Relaxed structures from a DFT study of N(CH3)2 adsorbed on W(110)

They can include metastable forms and reference structures, such as a clean host or a free molecule. Learned potentials proposed many of the starting structures, and made any amorphous part.

A slab (C2H6NW64), relaxed in rev-vdW-DF2 with the first 32 atoms held:
73
Lattice="10.9878 0 0 -3.6626 10.3594 0 0 0 25" pbc="T T F"
W 0 0 6
W 2.747 0 6
W 5.494 0 6
W 8.241 0 6
W -0.916 2.59 6
W 1.831 2.59 6
W 4.578 2.59 6
W 7.325 2.59 6
W -1.831 5.18 6
W 0.916 5.18 6
W 3.663 5.18 6
W 6.41 5.18 6
W -2.747 7.769 6
W 0 7.769 6
W 2.747 7.769 6
W 5.494 7.769 6
W 0.916 1.295 8.243
W 3.663 1.295 8.243
W 6.41 1.295 8.243
W 9.156 1.295 8.243
W 0 3.885 8.243
W 2.747 3.885 8.243
W 5.494 3.885 8.243
W 8.241 3.885 8.243
W -0.916 6.475 8.243
W 1.831 6.475 8.243
W 4.578 6.475 8.243
W 7.325 6.475 8.243
W -1.831 9.064 8.243
W 0.916 9.064 8.243
W 3.663 9.064 8.243
W 6.41 9.064 8.243
W 2.748 0 10.476
W 5.494 0.003 10.486
W 1.823 2.599 10.501
W 4.57 2.602 10.493
W 7.323 2.592 10.489
W 10.062 2.591 10.487
W -1.823 5.168 10.493
W 0.924 5.171 10.501
W 3.673 5.178 10.487
W 6.412 5.178 10.489
W -2.747 7.767 10.486
W -0.001 7.77 10.476
W 2.749 7.774 10.485
W 5.497 7.771 10.493
W 4.576 10.358 10.493
W 7.324 10.356 10.486
W 0.909 1.257 12.624
W 3.661 1.284 12.645
W -0.915 6.487 12.645
W 1.838 6.514 12.624
W -1.825 9.053 12.648
W 0.909 9.076 12.648
W 6.407 1.3 12.657
W 9.145 1.301 12.652
W 0.013 3.921 12.748
W 2.736 3.85 12.747
W 5.471 3.887 12.661
W 8.265 3.884 12.661
W 4.591 6.47 12.651
W 7.328 6.47 12.657
W 3.67 9.072 12.659
W 6.403 9.058 12.659
N 1.377 3.897 14.49
H 1.485 6.035 14.826
H 1.271 1.768 14.851
C 1.333 2.731 15.4
C 1.425 5.075 15.384
H 2.25 2.672 16.013
H 2.309 5.022 16.043
H 0.509 5.145 15.999
H 0.451 2.792 16.062

A slab (C2H6NW64), relaxed in rev-vdW-DF2 with the first 32 atoms held:
73
Lattice="10.9878 0 0 -3.6626 10.3594 0 0 0 25" pbc="T T F"
W 0 0 6
W 2.747 0 6
W 5.494 0 6
W 8.241 0 6
W -0.916 2.59 6
W 1.831 2.59 6
W 4.578 2.59 6
W 7.325 2.59 6
W -1.831 5.18 6
W 0.916 5.18 6
W 3.663 5.18 6
W 6.41 5.18 6
W -2.747 7.769 6
W 0 7.769 6
W 2.747 7.769 6
W 5.494 7.769 6
W 0.916 1.295 8.243
W 3.663 1.295 8.243
W 6.41 1.295 8.243
W 9.156 1.295 8.243
W 0 3.885 8.243
W 2.747 3.885 8.243
W 5.494 3.885 8.243
W 8.241 3.885 8.243
W -0.916 6.475 8.243
W 1.831 6.475 8.243
W 4.578 6.475 8.243
W 7.325 6.475 8.243
W -1.831 9.064 8.243
W 0.916 9.064 8.243
W 3.663 9.064 8.243
W 6.41 9.064 8.243
W 0 0 10.492
W 2.747 -0.001 10.485
W 5.491 0.003 10.489
W 8.241 0.001 10.488
W -0.916 2.589 10.488
W 1.834 2.587 10.489
W 4.578 2.591 10.485
W 7.325 2.59 10.492
W 0.919 5.181 10.483
W 3.641 5.195 10.499
W 6.408 5.179 10.483
W 9.154 5.181 10.486
W -2.746 7.77 10.483
W 0.022 7.755 10.5
W 2.744 7.768 10.483
W 5.497 7.768 10.486
W -0.01 3.868 12.632
W 2.742 3.873 12.642
W -0.926 6.463 12.636
W 4.589 6.487 12.636
W 0.921 9.076 12.642
W 3.673 9.081 12.632
W 0.918 1.286 12.658
W 3.663 1.295 12.655
W 6.407 1.304 12.658
W 9.157 1.295 12.663
W 5.491 3.889 12.654
W 8.233 3.884 12.656
W 7.325 6.475 12.652
W -1.828 9.06 12.654
W 6.418 9.065 12.656
W 1.831 6.475 12.909
N 1.831 6.475 14.902
H 0.319 5.006 15.178
H 3.343 7.943 15.178
C 0.984 5.649 15.769
C 2.678 7.3 15.769
H 1.61 5.011 16.421
H 0.361 6.295 16.415
H 3.301 6.654 16.415
H 2.052 7.938 16.421

A slab (C2H6NW64), relaxed in rev-vdW-DF2 with the first 32 atoms held:
73
Lattice="10.9878 0 0 -3.6626 10.3594 0 0 0 25" pbc="T T F"
W 0 0 6
W 2.747 0 6
W 5.494 0 6
W 8.241 0 6
W -0.916 2.59 6
W 1.831 2.59 6
W 4.578 2.59 6
W 7.325 2.59 6
W -1.831 5.18 6
W 0.916 5.18 6
W 3.663 5.18 6
W 6.41 5.18 6
W -2.747 7.769 6
W 0 7.769 6
W 2.747 7.769 6
W 5.494 7.769 6
W 0.916 1.295 8.243
W 3.663 1.295 8.243
W 6.41 1.295 8.243
W 9.156 1.295 8.243
W 0 3.885 8.243
W 2.747 3.885 8.243
W 5.494 3.885 8.243
W 8.241 3.885 8.243
W -0.916 6.475 8.243
W 1.831 6.475 8.243
W 4.578 6.475 8.243
W 7.325 6.475 8.243
W -1.831 9.064 8.243
W 0.916 9.064 8.243
W 3.663 9.064 8.243
W 6.41 9.064 8.243
W 0.009 0.013 10.468
W 2.745 0 10.489
W 5.493 0.001 10.486
W -0.915 2.588 10.489
W 1.831 2.59 10.491
W 4.578 2.591 10.489
W 7.325 2.59 10.483
W -1.83 5.179 10.486
W 0.917 5.18 10.489
W 3.653 5.167 10.468
W 6.398 5.184 10.495
W 0 7.769 10.483
W 2.755 7.76 10.495
W 5.494 7.77 10.51
W 8.233 7.779 10.495
W 4.59 10.355 10.495
W 0.899 1.272 12.649
W 2.763 3.908 12.649
W 7.417 6.41 12.647
W 3.571 9.129 12.647
W 3.657 1.299 12.658
W 6.402 1.318 12.656
W 9.157 1.272 12.655
W 0.006 3.881 12.658
W 5.493 3.908 12.655
W 8.248 3.861 12.656
W -0.891 6.476 12.656
W 1.853 6.481 12.655
W 4.6 6.506 12.74
W 6.387 9.032 12.741
W -1.853 9.058 12.655
W 0.891 9.063 12.656
N 5.493 7.768 14.383
H 7.262 6.511 14.773
H 3.719 9.019 14.773
C 6.452 7.091 15.29
C 4.533 8.447 15.29
H 5.932 6.351 15.924
H 4.008 7.709 15.922
H 6.982 7.829 15.918
H 5.053 9.191 15.919
